Relaxed structures: W(110) on Ti-ended Ti3AlC2(0001) (312 MAX structure)

The metal film is strained to fit the substrate, and the learned potential PET-MAD placed it. DFT then relaxed the substrate's upper half and the film's two nearest planes, with the rest of the film rigid.

The substrate's slab alone (10 Al, 20 C and 30 Ti atoms), relaxed in r2SCAN+rVV10:
60
Lattice="4.5959 -2.6534 0 1.532 7.9603 0 0 0 36.6279" pbc="T T F"
Al 0 0 5.5
Al 3.064 0 5.5
Al 1.532 2.653 5.5
Al 4.596 2.653 5.5
Al 3.064 5.307 5.5
Ti 3.064 -1.769 7.735
Ti 1.532 0.884 7.735
Ti 4.596 0.884 7.735
Ti 3.064 3.538 7.735
Ti 1.532 6.191 7.735
C 1.532 -0.884 8.824
C 4.596 -0.884 8.824
C 3.064 1.769 8.824
C 1.532 4.423 8.824
C 4.596 4.423 8.824
Ti 0 0 10.104
Ti 3.064 0 10.104
Ti 1.532 2.653 10.104
Ti 4.596 2.653 10.104
Ti 3.064 5.307 10.104
C 3.064 -1.769 11.401
C 1.532 0.884 11.401
C 4.596 0.884 11.401
C 3.064 3.538 11.401
C 1.532 6.191 11.401
Ti 1.532 -0.884 12.473
Ti 4.596 -0.884 12.473
Ti 3.064 1.769 12.473
Ti 1.532 4.423 12.473
Ti 4.596 4.423 12.473
Al 0 0 14.757
Al 3.064 0 14.757
Al 1.532 2.653 14.757
Al 4.596 2.653 14.757
Al 3.064 5.307 14.757
Ti 1.532 -0.884 17.043
Ti 4.596 -0.884 17.043
Ti 3.064 1.769 17.043
Ti 1.532 4.423 17.043
Ti 4.596 4.423 17.043
C 3.064 -1.769 18.118
C 1.532 0.885 18.118
C 4.596 0.885 18.118
C 3.064 3.538 18.118
C 1.532 6.192 18.118
Ti 0 0 19.396
Ti 3.064 0 19.396
Ti 1.532 2.654 19.396
Ti 4.596 2.654 19.396
Ti 3.064 5.307 19.396
C 1.532 -0.884 20.725
C 4.596 -0.884 20.725
C 3.064 1.769 20.725
C 1.532 4.423 20.725
C 4.596 4.423 20.725
Ti 3.064 -1.769 21.748
Ti 1.532 0.884 21.748
Ti 4.596 0.884 21.748
Ti 3.064 3.538 21.748
Ti 1.532 6.191 21.748

The strained film alone (24 W atoms), relaxed in r2SCAN+rVV10:
24
Lattice="4.5959 -2.6534 0 1.532 7.9603 0 0 0 36.6279" pbc="T T F"
W 3.926 -0.64 24.043
W 1.628 0.687 24.043
W 4.437 2.013 24.043
W 2.139 3.34 24.043
W 4.947 4.667 24.043
W 2.65 5.994 24.043
W 2.516 -1.305 26.244
W 0.218 0.022 26.244
W 3.027 1.349 26.244
W 0.729 2.675 26.244
W 3.537 4.002 26.244
W 1.239 5.329 26.244
W 3.916 -0.641 28.509
W 1.618 0.686 28.509
W 4.426 2.013 28.509
W 2.128 3.34 28.509
W 4.937 4.666 28.509
W 2.639 5.993 28.509
W 2.512 -1.304 30.744
W 0.214 0.023 30.744
W 3.022 1.35 30.744
W 0.724 2.676 30.744
W 3.533 4.003 30.744
W 1.235 5.33 30.744
